Relaxed structures from a DFT study of the aqueous cleavage of the Si-O bond of Si(OSi(OH)3)(OH)2-OSi(OH)3 (a cluster model of SiO2) by HF with H3O⁺; 3 further explicit waters, its parts already together

They can include metastable forms and fragments. Learned potentials proposed many of the starting structures.

The reactants' complex (1 F, 18 H, 14 O and 3 Si atoms, charge +1, singlet), relaxed in B3LYP-D4 in a continuum of water:
36
pbc="F F F"
O -2.247 -0.067 -1.366
Si -2.34 -1.1 -0.076
O -1.892 -2.601 -0.496
O -3.862 -1.078 0.487
O -1.409 -0.523 1.126
Si -0.035 0.086 1.723
O -0.515 1.323 2.681
O 0.802 -0.982 2.607
O 0.892 0.629 0.499
Si 1.223 0.861 -1.063
O 2.857 0.808 -1.169
O 0.493 -0.245 -2.01
O 0.595 2.327 -1.459
F 2.357 -2.514 1.018
O -2.347 3.015 1.496
O 4.112 -1.059 0.38
O 0.739 -2.772 -1.17
O -2.045 2.541 -0.938
H -1.415 -0.138 -1.886
H -0.945 -2.762 -0.741
H -4.591 -1.372 -0.08
H 0.134 1.788 3.232
H 1.385 -1.611 2.124
H 3.294 0.871 -2.033
H 0.67 -1.209 -1.826
H 0.815 2.741 -2.309
H 3.165 -1.851 0.739
H -3.239 2.773 1.794
H -1.065 2.596 -1.131
H -1.729 2.439 2.007
H 4.501 -0.63 1.161
H 3.726 -0.331 -0.172
H 1.341 -2.775 -0.392
H 1.04 -3.489 -1.75
H -2.184 2.736 0.096
H -2.282 1.577 -1.104

The products' complex (1 F, 18 H, 14 O and 3 Si atoms, charge +1, singlet), relaxed in B3LYP-D4 in a continuum of water:
36
pbc="F F F"
O 1.458 -0.179 2.915
Si 2.135 0.145 1.455
O 3.734 0.416 1.5
O 1.35 1.465 0.897
O 1.959 -1.118 0.452
Si 1.053 -2.298 -0.187
O 0.468 -1.845 -1.632
O -0.126 -2.82 0.78
O -2.087 -0.993 1.024
Si -2.078 0.356 1.957
O -3.591 0.865 2.298
O -1.286 0.033 3.338
O -1.301 1.585 1.195
F 2.033 -3.554 -0.372
O 1.868 -0.018 -3.047
O -2.11 -0.824 -1.653
O 0.983 2.002 -1.655
O -1.558 1.792 -1.486
H 1.786 -0.929 3.438
H 4.083 1.158 2.016
H 0.378 1.569 1.102
H 0.999 -1.224 -2.197
H -0.884 -2.206 0.965
H -4.256 0.225 2.592
H -0.311 -0.088 3.288
H -1.504 1.761 0.239
H 2.833 -0.126 -2.99
H -2.262 -0.918 0.047
H -0.045 1.944 -1.668
H 1.667 0.033 -3.997
H -1.245 -1.276 -1.788
H -2.751 -1.265 -2.232
H 1.249 1.824 -0.7
H 1.347 1.241 -2.221
H -2.137 2.401 -1.972
H -1.852 0.866 -1.697

An intermediate (1 F, 18 H, 14 O and 3 Si atoms, charge +1, singlet), relaxed in B3LYP-D4 in a continuum of water:
36
pbc="F F F"
O -1.193 -3.744 0.457
Si -1.153 -2.156 0.115
O -2.662 -1.74 -0.369
O -0.01 -1.827 -1.049
O -0.788 -1.198 1.335
Si 0.049 0.062 2.027
O 0.112 0.34 3.662
O -1.38 1.084 1.886
O 0.981 0.966 0.982
Si 0.9 1.805 -0.389
O 0.082 0.96 -1.535
O 0.204 3.276 -0.282
O 2.468 2.072 -0.808
F 1.46 -1.034 2.214
O 4.105 -0.118 -0.803
O 2.515 -1.834 0.04
O -2.452 1.964 -1.903
O -3.221 0.809 0.255
H -0.37 -4.224 0.637
H -3.168 -2.28 -0.995
H -0.042 -2.315 -1.889
H 0.853 -0.09 4.112
H -2.431 0.964 0.966
H 0.103 -0.021 -1.499
H -0.759 3.338 -0.192
H 2.66 2.673 -1.544
H 2.194 -1.517 0.943
H -1.334 1.95 2.315
H 3.591 0.726 -0.86
H 4.411 -0.305 -1.705
H 1.702 -1.856 -0.53
H 3.194 -1.11 -0.35
H -2.925 1.654 -2.691
H -1.547 1.578 -1.959
H -2.968 1.306 -0.609
H -3.182 -0.157 0.016

An intermediate (1 F, 18 H, 14 O and 3 Si atoms, charge +1, singlet), relaxed in B3LYP-D4 in a continuum of water:
36
pbc="F F F"
O -2.625 -2.043 0.95
Si -1.982 -1.358 2.301
O -2.43 -2.297 3.556
O -2.525 0.15 2.579
O -0.377 -1.396 2.07
Si 0.968 -0.571 1.634
O 1.894 -1.217 0.406
O 1.092 1.022 2.057
O -0.095 0.157 0.09
Si -0.545 1.708 -0.294
O -1.06 1.773 -1.821
O 0.738 2.707 -0.107
O -1.755 2.055 0.749
F 1.938 -1.156 2.857
O 2.287 -0.341 -2.028
O -0.982 -1.859 -1.225
O 2.907 2.103 -1.744
O -0.013 -0.272 -3.267
H -3.588 -2.125 0.873
H -2.241 -2.006 4.461
H -2.288 0.875 1.956
H 2.636 -1.768 0.701
H 1.604 1.2 2.86
H -0.683 1.143 -2.485
H 1.173 2.579 0.76
H -2.111 2.952 0.837
H 2.563 0.657 -1.938
H -0.412 -0.619 -0.501
H 1.419 -0.361 -2.55
H 2.106 -0.693 -1.095
H -1.706 -2.077 -0.592
H -0.36 -2.603 -1.174
H 2.912 2.592 -2.582
H 2.158 2.472 -1.222
H -0.063 -0.412 -4.226
H -0.553 -0.973 -2.843

An intermediate (1 F, 18 H, 14 O and 3 Si atoms, charge +1, singlet), relaxed in B3LYP-D4 in a continuum of water:
36
pbc="F F F"
O -0.422 -1.488 -1.852
Si -1.244 -2.139 -0.589
O -1.045 -3.753 -0.633
O -2.849 -1.819 -0.677
O -0.784 -1.459 0.802
Si 0.318 -0.547 1.603
O 0.584 -0.725 3.212
O -1.221 0.621 2.09
O 0.965 0.722 0.786
Si 0.824 1.723 -0.476
O -0.408 1.252 -1.454
O 0.667 3.258 0.024
O 2.214 1.496 -1.322
F 1.638 -1.563 1.237
O -0.425 3.176 2.539
O 3.183 -0.954 -0.843
O 2.055 -2.343 -2.554
O -2.778 0.953 -0.1
H -0.39 -0.502 -1.89
H -0.154 -4.134 -0.656
H -3.356 -2.146 -1.437
H -0.061 -0.316 3.807
H -1.887 0.733 1.358
H -1.327 1.325 -1.094
H 0.287 3.38 0.929
H 2.376 1.934 -2.172
H 2.704 -1.191 -0.004
H -0.965 1.545 2.357
H -1.136 3.802 2.752
H 0.231 3.285 3.247
H 2.742 -1.561 -1.616
H 2.933 -0.007 -1.053
H 2.282 -2.094 -3.464
H 1.109 -2.077 -2.42
H -3.114 0.068 -0.356
H -3.545 1.545 -0.081
